Relaxed surfaces of Bi2Se3 (P21/m)

Miller indices refer to the conventional cell with roughly a = 6.3 Å, b = 4.1 Å, c = 11.5 Å, beta = 101.0°. A slab's termination, or an adsorbate's site, needn't be the most stable one. Unless it was free, the lattice is the bulk crystal's, which may come from another functional.

A (100) slab (12 Bi and 18 Se atoms), relaxed in r2SCAN+rVV10:
30
Lattice="4.1584 0 0 0 11.5292 0 0 0 31.8061" pbc="T T F"
Se 3.119 8.102 7.106
Bi 1.04 6.399 7.981
Se 1.04 11.123 8.143
Se 3.119 4.219 9.009
Bi 3.119 9.789 9.443
Bi 1.04 1.895 10.104
Se 1.04 7.464 10.426
Se 3.119 0.61 11.412
Bi 3.119 5.309 11.443
Se 1.04 3.653 12.419
Se 3.119 8.938 13.286
Bi 1.04 7.232 14.159
Se 1.04 0.375 14.318
Se 3.119 5.119 15.198
Bi 3.119 10.64 15.665
Bi 1.04 2.78 16.141
Se 1.04 8.301 16.608
Se 3.119 1.516 17.489
Bi 3.119 6.188 17.647
Se 1.04 4.482 18.52
Se 3.119 9.768 19.388
Se 1.04 1.281 20.395
Bi 1.04 8.111 20.363
Se 3.119 5.956 21.38
Bi 3.119 11.525 21.702
Bi 1.04 3.631 22.363
Se 1.04 9.201 22.798
Se 3.119 2.298 23.663
Bi 3.119 7.021 23.825
Se 1.04 5.319 24.7

A (10-2) slab (12 Bi and 18 Se atoms), relaxed in r2SCAN+rVV10:
30
Lattice="4.1584 0 0 0 15.517 0 0 0 26.8799" pbc="T T F"
Se 3.119 3.061 7.232
Se 1.04 11.698 7.491
Bi 3.119 9.955 8.034
Bi 1.04 4.949 8.217
Se 1.04 15.405 8.708
Se 3.119 6.906 8.985
Bi 3.119 1.6 9.446
Bi 1.04 12.637 10.506
Se 3.119 10.639 10.626
Se 1.04 3.91 10.674
Bi 3.119 6.219 11.788
Se 3.119 14.454 11.842
Se 1.04 8.055 12.02
Bi 1.04 1.185 12.666
Se 1.04 11.547 13.23
Se 3.119 2.775 13.65
Bi 3.119 13.137 14.214
Se 3.119 6.267 14.86
Se 1.04 15.385 15.038
Bi 1.04 8.104 15.092
Se 3.119 10.412 16.206
Se 1.04 3.683 16.254
Bi 3.119 1.686 16.374
Bi 1.04 12.723 17.434
Se 1.04 7.417 17.895
Se 3.119 14.434 18.172
Bi 3.119 9.373 18.662
Bi 1.04 4.368 18.846
Se 3.119 2.624 19.389
Se 1.04 11.262 19.648

A (014) slab (24 Bi and 36 Se atoms), relaxed in r2SCAN+rVV10:
60
Lattice="6.1534 0 0 -1.7715 20.161 0 0 0 27.9694" pbc="T T F"
Se 0.024 18.804 7.284
Se 1.344 10.782 7.421
Bi 0.12 8.485 7.713
Se 2.814 16.562 7.835
Bi 3.733 19.206 8.119
Bi 2.559 1.784 8.163
Se 3.022 4.434 8.426
Se -0.058 2.046 8.703
Se 4.364 9.671 9.25
Bi -0.281 12.035 9.312
Bi 0.621 4.912 9.6
Se -0.004 15.253 9.734
Se 1.583 7.58 9.774
Se 3.004 12.883 9.979
Bi 0.75 18.196 9.99
Bi 3.559 15.695 10.252
Se 3.066 0.825 10.685
Se 4.284 18.667 10.769
Se 4.405 6.126 11.52
Bi -0.61 8.605 11.673
Bi 0.454 1.596 11.851
Se 1.615 4.089 12.008
Se 0.049 11.781 12.164
Se 2.979 9.509 12.589
Bi 3.557 12.241 12.642
Bi 0.732 14.975 12.626
Se 1.286 17.655 12.88
Se 4.324 15.224 13.382
Se 4.473 2.709 13.739
Bi 5.577 5.219 13.793
Se 1.68 0.722 14.23
Bi -1.195 18.372 14.177
Se 0.057 8.368 14.587
Se 3.095 5.937 15.089
Bi 3.65 8.617 15.343
Bi 0.825 11.351 15.327
Se 1.403 14.083 15.381
Se 4.333 11.811 15.805
Se 2.767 19.503 15.962
Bi 5.7 1.835 16.118
Bi -1.162 14.986 16.297
Se -0.023 17.466 16.449
Se 0.098 4.925 17.2
Se 3.087 2.606 17.284
Bi 0.823 7.897 17.717
Bi 3.632 5.396 17.98
Se 1.378 10.709 17.99
Se 4.386 8.339 18.235
Se 2.799 16.012 18.196
Bi 3.761 18.68 18.369
Bi 4.662 11.557 18.657
Se 0.018 13.921 18.72
Se 0.058 1.385 19.266
Se 1.36 19.158 19.544
Bi 3.594 1.647 19.806
Bi 0.649 4.386 19.85
Se 1.568 7.03 20.134
Bi 4.261 15.107 20.256
Se 3.038 12.81 20.548
Se 4.358 4.787 20.685
